Relaxed point defects in NaCaLa3Pt5As5 (Cc)

Each is one defect in a periodic cell, named by the atoms that it adds and removes. Nearby atoms may have rearranged, and its site needn't be the most stable one. Unless it was free, the lattice is the bulk crystal's, which may come from another functional.

One La vacancy (As20Ca4La11Na4Pt20), relaxed in r2SCAN:
59
Lattice="2.1326 3.707 8.4242 -8.5432 0 8.4276 0 -14.8279 0" pbc="T T T"
As 0.047 -9.896 2.15
Pt -2.091 -8.656 2.112
As -2.141 -6.15 2.121
Pt -0.017 -4.861 2.117
As 0.135 -2.397 2.109
Pt -2.058 -1.246 2.089
Pt 0.05 -12.365 2.166
Ca -2.134 -11.114 4.229
Na -4.248 -7.421 4.218
La -0.067 -7.413 4.216
Ca -2.16 -3.688 4.215
La -0.055 0.017 4.172
Na -4.235 -0.002 4.259
As -4.221 -12.488 6.296
As 0.146 -12.343 6.27
Pt -0.037 -9.855 6.323
As -6.402 -8.685 6.326
As -2.199 -8.655 6.321
As -4.262 -4.96 6.321
As 0.003 -4.861 6.277
Pt -0.064 -2.373 6.285
As -2.25 -1.203 6.331
Pt -1.999 1.266 6.339
Pt -6.398 -13.622 6.45
Pt -4.292 -10.013 6.385
Pt -2.109 -6.162 6.389
Pt -4.369 -2.477 6.464
As -6.257 -1.114 7.205
La -2.109 -11.172 8.405
Na 1.939 -10.943 8.434
La -4.33 -7.451 8.412
Na -8.535 -7.409 8.422
La 0.031 -7.363 8.442
Ca -6.422 -3.982 8.436
La 0.017 0.011 8.44
Ca -6.391 -11.182 8.472
La -2.157 -3.649 8.467
Pt -6.34 -1.179 9.731
As -4.21 -9.959 10.514
As -0.007 -9.864 10.53
Pt -2.127 -8.604 10.495
As -2.147 -6.124 10.545
Pt -4.313 -4.889 10.528
Pt -2.166 -1.214 10.508
Pt -4.297 -12.442 10.626
Pt -6.337 -8.686 10.621
As -6.442 -6.205 10.566
As -4.331 -2.419 10.575
As -6.401 1.167 10.574
As -2.082 1.268 10.557
La -4.196 -7.445 12.645
La -6.264 -11.129 12.74
La -6.388 -3.687 12.66
La -4.177 -0.022 12.655
As -6.385 -8.659 14.745
Pt -6.428 -6.186 14.743
Pt -4.271 -2.512 14.7
As -6.395 -1.184 14.665
Pt -6.121 1.337 14.854
